Tetragonal Cs2K3CuO2Te from first principles

Cs2K3CuO2Te was derived from K5LiO2Te (P4/mmm; itself a randomly generated crystal) by replacing 40% of the K by Cs in an ordered pattern, then replacing Li by Cu.

r2SCAN: meta-GGA DFT (VASP), gave the structure
PBEsol: plane-wave DFT (VASP), relaxed for itself
MACE-MPA-0: machine-learned potential, relaxed for itself

Computing times, on virtual CPUs of a shared AMD EPYC server
Method | k-points | One run
r2SCAN (VASP) | 4×4×3 | not given
PBEsol (VASP) | 4×4×3 | not given
MS2 (GPAW) | 4×4×3 | 11 min on 4 CPUs
MACE-MPA-0 | n/a | under 1 s on 1 CPU
One run is the wall time to compute the 9-atom cell from scratch, at fixed geometry with those k-points, plus any analysis of its bands, orbitals and charges, which differs between methods.

Spin-orbit coupling is left out of the properties listed below, though the crystal holds Te.

The crystal is tetragonal (P-4m2). Its primitive cell in extended XYZ format, in Å:
9
Lattice="4.0768 0 4.0768 4.0768 0 -4.0768 0 8.917 0" pbc="T T T"
Cu 4.077 0 0
O 4.077 1.799 0
O 4.077 7.118 0
Cs 2.038 1.977 -2.038
Cs 2.038 6.94 2.038
K 2.038 2.141 2.038
K 4.077 4.458 0
K 2.038 6.776 -2.038
Te 0 4.458 0

Cs has 2 O at 2.89 and 2 Te at 3.80 Å.

At 0 K, PBEsol finds no imaginary vibration at the zone centre, though MACE-MPA-0 finds a vibration that is very soft or unstable.

Property | Method and value
Band gap (eV) | r2SCAN gives 1.10, PBEsol gives 0.82
Formation energy (eV/atom) | r2SCAN gives −1.186, PBEsol gives −1.056, MACE-MPA-0 gives −1.094
Volume per atom (Å³) | r2SCAN gives 32.93, PBEsol gives 31.98, MACE-MPA-0 gives 33.90
Bulk modulus (GPa) | MACE-MPA-0 gives 20
Harmonic-mean electron mass (m_e) | r2SCAN gives 0.562, PBEsol gives 0.471
Highest TO phonon at Γ (cm⁻¹) | PBEsol gives 615, MACE-MPA-0 gives 600

In r2SCAN the gap is nearly direct; the valence edge is mainly O p and Cu d.